Relaxed crystal structures

TaRh2Ir (P4/mmm), relaxed in r2SCAN:
{"group": "P4/mmm", "cell": {"a": 3.864, "c": 3.899}, "sites": [["Ta", "1a", 0, 0, 0], ["Ir", "1c", 0.5, 0.5, 0], ["Rh", "2e", 0, 0.5, 0.5]]}

HfRh2Pt (P4/mmm), relaxed in r2SCAN:
{"group": "P4/mmm", "cell": {"a": 3.971, "c": 3.881}, "sites": [["Hf", "1a", 0, 0, 0], ["Pt", "1c", 0.5, 0.5, 0], ["Rh", "2e", 0, 0.5, 0.5]]}

WOsRh2 (P4/mmm), relaxed in r2SCAN:
{"group": "P4/mmm", "cell": {"a": 3.803, "c": 3.925}, "sites": [["W", "1a", 0, 0, 0], ["Os", "1c", 0.5, 0.5, 0], ["Rh", "2e", 0, 0.5, 0.5]]}

RhZnAl (I4mm), relaxed in r2SCAN:
{"group": "I4mm", "cell": {"a": 3.084, "c": 8.616}, "sites": [["Rh", "2a", 0, 0, 0], ["Al", "2a", 0, 0, 0.3491], ["Zn", "2a", 0, 0, 0.6717]]}

Rh2Te (Fm-3m), relaxed in r2SCAN:
{"group": "Fm-3m", "cell": {"a": 6.009}, "sites": [["Rh", "8c", 0.25, 0.25, 0.25], ["Te", "4a", 0, 0, 0]]}

Rh2BeZn (P4/mmm), relaxed in r2SCAN:
{"group": "P4/mmm", "cell": {"a": 2.844, "c": 5.921}, "sites": [["Be", "1a", 0, 0, 0], ["Zn", "1b", 0, 0, 0.5], ["Rh", "2h", 0.5, 0.5, 0.2268]]}

TaRh2Ir (I4/mmm), relaxed in r2SCAN:
{"group": "I4/mmm", "cell": {"a": 3.873, "c": 7.816}, "sites": [["Ta", "2a", 0, 0, 0], ["Ir", "2b", 0, 0, 0.5], ["Rh", "4d", 0, 0.5, 0.25]]}

MgRh2Cd (Fm-3m), relaxed in PBEsol:
{"group": "Fm-3m", "cell": {"a": 6.265}, "sites": [["Rh", "8c", 0.25, 0.25, 0.25], ["Mg", "4a", 0, 0, 0], ["Cd", "4b", 0.5, 0.5, 0.5]]}

Rh2PtSn (P4/mmm), relaxed in r2SCAN:
{"group": "P4/mmm", "cell": {"a": 4.003, "c": 3.86}, "sites": [["Sn", "1a", 0, 0, 0], ["Pt", "1c", 0.5, 0.5, 0], ["Rh", "2e", 0, 0.5, 0.5]]}

ReRh (P-6m2), relaxed in r2SCAN:
{"group": "P-6m2", "cell": {"a": 2.733, "c": 4.356}, "sites": [["Re", "1a", 0, 0, 0], ["Rh", "1d", "1/3", "2/3", 0.5]]}
